Relaxed structures from a DFT study of these cases:
- the reaction BuNH2 → C4H10N* + H* (by N-H scission, opening one of the surface's Si-N bonds; BuNH2 = butylamine) on amorphous Si3N4 with 4.3 NH2 and 4.3 NH per nm²
- the reaction NH2* + BuNH2 → C4H10N* + NH3 (BuNH2 = butylamine) on amorphous Si3N4 with 4.3 NH2 and 4.3 NH per nm²
- the reaction BuNH2 → C4H11N* (in which the surface's N-Si bond parts; BuNH2 = butylamine) on amorphous Si3N4 with 4.3 NH2 and 4.3 NH per nm²
- butylamine adsorbed on amorphous Si3N4 with 4.3 NH2 and 4.3 NH per nm²

They can include metastable forms and reference structures, such as a clean host or a free molecule. Learned potentials proposed many of the starting structures, and made any amorphous part.

A slab (H28N46Si31), relaxed in r2SCAN+rVV10 with the first 39 atoms held:
105
Lattice="10.7284 0 0 0.5929 10.8538 0 0 0 30" pbc="T T F"
H 2.188 4.547 6
H 5.754 2.33 6.18
H 10.494 4.26 6.169
H 3.997 7.335 6.398
H 6.981 8.052 6.418
H 3.483 2.948 6.589
H 6.258 10.457 6.727
H 5.228 4.858 6.786
Si 1.007 4.578 6.898
H 1.956 8.568 7.009
H 10.335 1.802 7.178
N 3.734 6.919 7.282
Si 5.192 1.868 7.478
N 3.711 2.662 7.536
N 8.811 6.255 7.483
H 2.967 10.382 7.474
N 5.474 0.144 7.553
H 8.732 0.884 7.606
H 11.187 8.916 7.608
N 0.959 6.191 7.706
Si 7.428 7.49 7.714
N 8.138 0.096 7.828
Si 4.791 5.75 7.882
Si 2.231 7.385 7.867
N 10.335 8.554 8.019
N 1.193 3.546 8.276
Si 10.277 6.88 8.401
N 3.258 10.443 8.433
Si 10.619 2.415 8.501
N 6.178 6.616 8.522
Si 6.696 0.455 8.708
N 6.376 2.136 8.84
Si 2.89 3.427 8.774
Si 9.291 9.658 8.783
Si 8.696 4.95 8.914
N 7.897 8.588 8.904
N 9.094 3.269 8.985
N 3.942 4.813 9.137
N 2.371 7.853 9.543
Si 2.261 0.795 9.616
N 0.538 1.137 9.561
Si 3.485 9.261 9.629
Si 7.496 3.029 9.837
N 9.803 5.959 9.787
N 7.274 4.74 9.891
N 3.076 2.261 9.997
N 4.979 8.626 10
Si 6.638 8.916 10.039
Si 6.424 6.199 10.215
N 7.101 10.53 10.344
N 9.644 10.519 10.316
Si 3.917 5.099 10.822
N 3.425 10.559 10.807
Si 10.523 0.267 10.898
Si 1.962 7.07 11.101
N 7.039 7.588 11.096
N 5.012 6.285 11.248
N 2.291 5.348 11.267
Si 10.04 5.742 11.449
N 7.788 2.46 11.457
Si 8.423 10.337 11.51
Si 3.652 2.449 11.621
N 4.631 3.794 11.597
Si 4.698 7.945 11.615
N 0.963 9.682 11.612
N 10.531 4.112 11.83
N 11.108 7.057 11.759
N 3.032 7.995 12.142
N 4.741 1.269 12.236
N 10.479 1.355 12.269
Si 9.435 2.774 12.273
Si 4.377 10.706 12.261
Si 1.469 4.264 12.397
Si 10.634 8.577 12.423
N 8.956 8.863 12.377
Si 6.449 1.775 12.539
H 5.077 4.026 12.478
N 8.729 6.022 12.513
Si 7.918 7.506 12.541
N 2.224 2.696 12.582
N 5.263 9.278 12.585
Si 2.143 9.368 12.839
N 7.384 0.39 12.897
Si 1.269 1.399 13.225
H 8.582 5.319 13.229
N 2.944 10.832 13.316
H 5.759 9.119 13.455
H 7.845 10.671 13.718
N 6.195 2.855 13.839
N 9.003 3.202 13.906
N 0.857 8.815 13.877
N 1.609 4.986 13.953
N 7.029 7.629 14.032
H 1.29 5.939 14.055
H 6.909 3.476 14.185
H 6.382 6.876 14.237
H 8.562 2.443 14.414
H 5.364 2.794 14.401
H 9.851 3.432 14.417
H 0.962 8.151 14.629
H 1.349 4.42 14.749
N 0.779 1.831 14.831
H 7.617 7.772 14.843
H 10.73 1.276 15.171
H 1.534 1.736 15.5

A slab (C4H36N46Si31), relaxed in r2SCAN+rVV10 with the first 39 atoms held:
117
Lattice="10.7284 0 0 0.5929 10.8538 0 0 0 30" pbc="T T F"
H 2.188 4.547 6
H 5.754 2.33 6.18
H 10.494 4.26 6.169
H 3.997 7.335 6.398
H 6.981 8.052 6.418
H 3.483 2.948 6.589
H 6.258 10.457 6.727
H 5.228 4.858 6.786
Si 1.007 4.578 6.898
H 1.956 8.568 7.009
H 10.335 1.802 7.178
N 3.734 6.919 7.282
Si 5.192 1.868 7.478
N 3.711 2.662 7.536
N 8.811 6.255 7.483
H 2.967 10.382 7.474
N 5.474 0.144 7.553
H 8.732 0.884 7.606
H 11.187 8.916 7.608
N 0.959 6.191 7.706
Si 7.428 7.49 7.714
N 8.138 0.096 7.828
Si 4.791 5.75 7.882
Si 2.231 7.385 7.867
N 10.335 8.554 8.019
N 1.193 3.546 8.276
Si 10.277 6.88 8.401
N 3.258 10.443 8.433
Si 10.619 2.415 8.501
N 6.178 6.616 8.522
Si 6.696 0.455 8.708
N 6.376 2.136 8.84
Si 2.89 3.427 8.774
Si 9.291 9.658 8.783
Si 8.696 4.95 8.914
N 7.897 8.588 8.904
N 9.094 3.269 8.985
N 3.942 4.813 9.137
N 2.371 7.853 9.543
Si 2.261 0.794 9.617
N 0.538 1.136 9.562
Si 3.488 9.26 9.626
Si 7.497 3.029 9.838
N 9.799 5.966 9.786
N 7.273 4.739 9.89
N 3.072 2.263 10.002
N 4.981 8.622 9.998
Si 6.639 8.916 10.04
Si 6.425 6.198 10.216
N 7.099 10.531 10.345
N 9.642 10.521 10.317
Si 3.917 5.096 10.823
N 3.433 10.557 10.803
Si 10.523 0.267 10.898
Si 1.962 7.065 11.1
N 7.039 7.588 11.097
N 5.013 6.282 11.248
N 2.291 5.342 11.268
Si 10.035 5.744 11.445
N 7.79 2.46 11.459
Si 8.422 10.34 11.513
Si 3.647 2.45 11.629
N 4.627 3.793 11.601
Si 4.702 7.942 11.613
N 0.964 9.679 11.606
N 10.526 4.112 11.807
N 11.109 7.051 11.764
N 3.034 7.988 12.143
N 4.741 1.273 12.249
N 10.476 1.354 12.272
Si 9.438 2.778 12.278
Si 4.382 10.705 12.258
Si 1.447 4.256 12.394
Si 10.637 8.576 12.423
N 8.958 8.864 12.377
Si 6.452 1.78 12.541
H 5.099 4.013 12.474
N 8.718 6.017 12.504
Si 7.92 7.507 12.541
N 2.22 2.699 12.597
N 5.267 9.276 12.583
Si 2.147 9.367 12.831
N 7.382 0.392 12.903
Si 1.26 1.391 13.234
H 8.61 5.339 13.249
N 2.948 10.829 13.301
H 5.762 9.116 13.453
H 7.837 10.67 13.721
N 6.213 2.902 13.814
N 9.045 3.224 13.914
N 0.863 8.816 13.873
N 1.415 4.949 13.979
H 1.462 5.957 14.035
N 7.041 7.632 14.038
H 6.994 3.437 14.169
H 6.437 6.853 14.273
H 9.89 3.563 14.371
H 8.69 2.456 14.472
H 5.478 2.743 14.483
H 0.954 8.151 14.628
H 2.025 4.525 14.662
H 7.627 7.834 14.837
N 0.825 1.769 14.851
H 10.717 1.325 15.207
H 2.832 2.02 15.286
H 4.595 0.702 15.414
C 1.909 1.788 15.83
H 4.988 9.868 15.848
H 2.549 10.503 15.905
C 4.569 0.011 16.261
H 1.761 2.611 16.544
C 2.093 0.481 16.602
H 5.556 0.018 16.73
C 3.471 0.377 17.257
H 1.305 0.403 17.359
H 3.714 1.327 17.75
H 4.041 10.479 18.052

A slab (C4H36N46Si31), relaxed in r2SCAN+rVV10 with the first 39 atoms held:
117
Lattice="10.7284 0 0 0.5929 10.8538 0 0 0 30" pbc="T T F"
H 2.188 4.547 6
H 5.754 2.33 6.18
H 10.494 4.26 6.169
H 3.997 7.335 6.398
H 6.981 8.052 6.418
H 3.483 2.948 6.589
H 6.258 10.457 6.727
H 5.228 4.858 6.786
Si 1.007 4.578 6.898
H 1.956 8.568 7.009
H 10.335 1.802 7.178
N 3.734 6.919 7.282
Si 5.192 1.868 7.478
N 3.711 2.662 7.536
N 8.811 6.255 7.483
H 2.967 10.382 7.474
N 5.474 0.144 7.553
H 8.732 0.884 7.606
H 11.187 8.916 7.608
N 0.959 6.191 7.706
Si 7.428 7.49 7.714
N 8.138 0.096 7.828
Si 4.791 5.75 7.882
Si 2.231 7.385 7.867
N 10.335 8.554 8.019
N 1.193 3.546 8.276
Si 10.277 6.88 8.401
N 3.258 10.443 8.433
Si 10.619 2.415 8.501
N 6.178 6.616 8.522
Si 6.696 0.455 8.708
N 6.376 2.136 8.84
Si 2.89 3.427 8.774
Si 9.291 9.658 8.783
Si 8.696 4.95 8.914
N 7.897 8.588 8.904
N 9.094 3.269 8.985
N 3.942 4.813 9.137
N 2.371 7.853 9.543
Si 2.261 0.794 9.616
N 0.539 1.139 9.565
Si 3.487 9.26 9.627
Si 7.496 3.029 9.839
N 9.804 5.959 9.788
N 7.274 4.741 9.891
N 3.081 2.258 9.993
N 4.98 8.622 9.998
Si 6.638 8.916 10.04
Si 6.424 6.199 10.216
N 7.099 10.531 10.345
N 9.64 10.523 10.317
Si 3.915 5.1 10.821
N 3.429 10.557 10.804
Si 10.52 0.27 10.899
Si 1.961 7.07 11.1
N 7.038 7.589 11.098
N 2.289 5.347 11.264
N 5.013 6.283 11.25
N 7.786 2.463 11.462
Si 10.04 5.743 11.452
Si 8.42 10.342 11.513
Si 3.651 2.447 11.618
N 4.63 3.793 11.593
Si 4.699 7.944 11.615
N 0.961 9.683 11.607
N 10.53 4.115 11.842
N 11.107 7.058 11.76
N 3.032 7.994 12.14
N 4.738 1.271 12.243
N 10.471 1.355 12.275
Si 9.43 2.776 12.281
Si 4.377 10.706 12.261
Si 1.472 4.259 12.396
Si 10.634 8.579 12.423
N 8.956 8.867 12.377
Si 6.443 1.779 12.547
H 5.076 4.036 12.469
N 8.726 6.024 12.513
Si 7.919 7.51 12.543
N 2.219 2.688 12.568
N 5.261 9.277 12.586
Si 2.143 9.369 12.831
N 7.379 0.394 12.901
Si 1.262 1.398 13.223
H 8.594 5.33 13.241
N 2.94 10.832 13.304
H 5.77 9.123 13.45
H 7.842 10.678 13.725
N 6.192 2.849 13.856
N 9 3.203 13.914
N 0.86 8.818 13.874
N 1.649 4.973 13.953
N 7.033 7.639 14.035
H 1.359 5.933 14.066
H 6.883 3.51 14.173
H 6.392 6.886 14.257
H 8.542 2.456 14.426
H 5.316 2.872 14.351
H 9.849 3.43 14.425
H 0.963 8.153 14.626
N 0.838 1.83 14.841
H 1.387 4.409 14.75
H 7.614 7.816 14.844
H 10.737 1.374 15.202
H 2.863 1.999 15.262
H 4.636 0.677 15.466
C 1.937 1.801 15.813
H 4.906 9.836 15.802
H 2.496 10.517 15.88
C 5.126 10.799 16.271
H 1.83 2.626 16.531
C 2.065 0.486 16.58
H 6.094 10.721 16.771
C 3.428 0.325 17.254
H 1.265 0.437 17.327
H 3.693 1.254 17.773
H 3.955 10.41 18.029

A slab (C4H39N47Si31), relaxed in r2SCAN+rVV10 with the first 39 atoms held:
121
Lattice="10.7284 0 0 0.5929 10.8538 0 0 0 30" pbc="T T F"
H 2.188 4.547 6
H 5.754 2.33 6.18
H 10.494 4.26 6.169
H 3.997 7.335 6.398
H 6.981 8.052 6.418
H 3.483 2.948 6.589
H 6.258 10.457 6.727
H 5.228 4.858 6.786
Si 1.007 4.578 6.898
H 1.956 8.568 7.009
H 10.335 1.802 7.178
N 3.734 6.919 7.282
Si 5.192 1.868 7.478
N 3.711 2.662 7.536
N 8.811 6.255 7.483
H 2.967 10.382 7.474
N 5.474 0.144 7.553
H 8.732 0.884 7.606
H 11.187 8.916 7.608
N 0.959 6.191 7.706
Si 7.428 7.49 7.714
N 8.138 0.096 7.828
Si 4.791 5.75 7.882
Si 2.231 7.385 7.867
N 10.335 8.554 8.019
N 1.193 3.546 8.276
Si 10.277 6.88 8.401
N 3.258 10.443 8.433
Si 10.619 2.415 8.501
N 6.178 6.616 8.522
Si 6.696 0.455 8.708
N 6.376 2.136 8.84
Si 2.89 3.427 8.774
Si 9.291 9.658 8.783
Si 8.696 4.95 8.914
N 7.897 8.588 8.904
N 9.094 3.269 8.985
N 3.942 4.813 9.137
N 2.371 7.853 9.543
Si 2.265 0.795 9.616
N 0.544 1.141 9.56
Si 3.486 9.26 9.629
Si 7.495 3.031 9.837
N 9.799 5.964 9.788
N 7.276 4.743 9.896
N 3.076 2.264 10.001
N 4.98 8.628 9.996
Si 6.637 8.92 10.039
Si 6.421 6.202 10.218
N 7.103 10.533 10.342
N 9.647 10.534 10.308
Si 3.919 5.093 10.82
N 3.429 10.559 10.807
Si 10.529 0.27 10.892
Si 1.969 7.068 11.1
N 7.014 7.598 11.114
N 5.005 6.282 11.235
N 2.295 5.343 11.272
N 7.784 2.46 11.46
Si 10.032 5.751 11.452
Si 8.429 10.342 11.503
Si 3.653 2.45 11.627
N 4.635 3.792 11.6
Si 4.717 7.942 11.617
N 0.97 9.683 11.599
N 10.519 4.116 11.827
N 0.387 7.052 11.761
N 3.04 7.992 12.139
N 4.741 1.269 12.243
N 10.483 1.357 12.266
Si 9.434 2.772 12.271
N 8.968 8.865 12.341
Si 4.379 10.704 12.263
Si 1.456 4.262 12.39
Si 10.639 8.579 12.407
Si 6.45 1.769 12.536
H 5.099 4.015 12.475
N 8.735 6.046 12.528
N 2.223 2.703 12.591
Si 7.911 7.527 12.56
N 5.257 9.279 12.594
Si 2.148 9.368 12.828
N 7.386 0.385 12.899
Si 1.269 1.397 13.227
H 8.535 5.327 13.213
N 2.942 10.834 13.312
H 5.811 9.13 13.433
H 7.823 10.643 13.701
N 6.187 2.871 13.832
N 9.012 3.178 13.914
N 0.854 8.822 13.866
N 1.563 4.983 13.96
H 3.945 5.925 13.956
N 7.047 7.7 14.041
H 1.079 5.862 14.086
H 6.968 3.381 14.219
H 6.273 7.045 14.237
H 8.636 2.383 14.422
H 9.849 3.463 14.412
H 5.482 2.618 14.508
H 5.026 4.945 14.649
N 4.709 5.91 14.63
H 0.956 8.148 14.611
H 1.368 4.355 14.73
N 0.787 1.807 14.843
H 7.648 7.759 14.853
H 3.213 7.964 14.995
H 10.713 1.278 15.161
H 1.534 1.645 15.509
H 4.71 8.378 15.79
C 4.161 6.304 15.931
C 3.799 7.781 15.903
H 3.27 5.718 16.202
H 2.096 9.956 16.154
H 4.917 6.118 16.701
H 3.583 10.333 17.018
C 3.011 8.246 17.119
C 2.672 9.73 17.055
H 2.088 7.66 17.195
H 2.092 10.049 17.924
H 3.58 8.031 18.031

A slab (H28N46Si31), relaxed in r2SCAN+rVV10 with the first 39 atoms held:
105
Lattice="10.7284 0 0 0.5929 10.8538 0 0 0 30" pbc="T T F"
H 2.188 4.547 6
H 5.754 2.33 6.18
H 10.494 4.26 6.169
H 3.997 7.335 6.398
H 6.981 8.052 6.418
H 3.483 2.948 6.589
H 6.258 10.457 6.727
H 5.228 4.858 6.786
Si 1.007 4.578 6.898
H 1.956 8.568 7.009
H 10.335 1.802 7.178
N 3.734 6.919 7.282
Si 5.192 1.868 7.478
N 3.711 2.662 7.536
N 8.811 6.255 7.483
H 2.967 10.382 7.474
N 5.474 0.144 7.553
H 8.732 0.884 7.606
H 11.187 8.916 7.608
N 0.959 6.191 7.706
Si 7.428 7.49 7.714
N 8.138 0.096 7.828
Si 4.791 5.75 7.882
Si 2.231 7.385 7.867
N 10.335 8.554 8.019
N 1.193 3.546 8.276
Si 10.277 6.88 8.401
N 3.258 10.443 8.433
Si 10.619 2.415 8.501
N 6.178 6.616 8.522
Si 6.696 0.455 8.708
N 6.376 2.136 8.84
Si 2.89 3.427 8.774
Si 9.291 9.658 8.783
Si 8.696 4.95 8.914
N 7.897 8.588 8.904
N 9.094 3.269 8.985
N 3.942 4.813 9.137
N 2.371 7.853 9.543
Si 2.222 0.78 9.617
N 0.505 1.092 9.578
Si 3.51 9.247 9.629
Si 7.529 3.002 9.782
N 9.81 5.952 9.78
N 7.284 4.708 9.925
N 3.064 2.242 10.012
N 5.031 8.674 10.067
Si 6.727 8.957 10.139
Si 6.476 6.22 10.23
N 7.047 10.66 10.292
N 9.63 10.443 10.373
Si 3.949 5.069 10.835
N 3.324 10.524 10.824
Si 10.558 0.121 10.96
Si 1.923 7.043 11.129
N 7.129 7.6 11.138
Si 7.782 0.37 11.229
N 8.038 2.142 11.229
N 2.321 5.31 11.302
N 5.055 6.258 11.253
Si 9.996 5.686 11.445
N 4.644 3.726 11.613
Si 4.707 7.91 11.64
Si 3.608 2.419 11.651
N 10.535 4.045 11.753
N 11.074 6.964 11.842
N 0.862 9.536 11.766
Si 9.533 2.663 12.191
N 3.033 7.939 12.157
N 10.55 1.261 12.293
Si 4.21 10.582 12.304
N 4.551 1.157 12.379
H 5.209 3.964 12.414
Si 1.427 4.216 12.38
N 8.616 5.827 12.434
N 2.204 2.668 12.619
N 5.235 9.246 12.635
Si 7.885 7.364 12.684
Si 10.542 8.43 12.686
N 7.351 0.218 12.903
Si 2.084 9.231 12.939
N 8.94 8.598 13.043
Si 6.074 1.268 13.075
H 8.454 5.092 13.107
H 8.194 10.064 13.23
Si 1.29 1.338 13.32
N 2.861 10.717 13.386
H 5.493 9.017 13.589
N 8.964 3.037 13.805
N 1.272 4.816 14.007
H 6.152 6.338 13.964
N 6.716 7.177 13.969
N 0.934 8.629 14.033
H 0.97 5.782 14.067
N 6.135 2.472 14.217
H 9.633 3.652 14.263
H 8.928 2.184 14.356
H 7.021 2.936 14.412
H 5.303 2.953 14.52
H 2.101 4.7 14.576
H 1.051 8.016 14.822
N 0.987 1.74 14.947
H 7.092 7.327 14.895
H 0.71 2.677 15.194
H 0.617 1.041 15.572
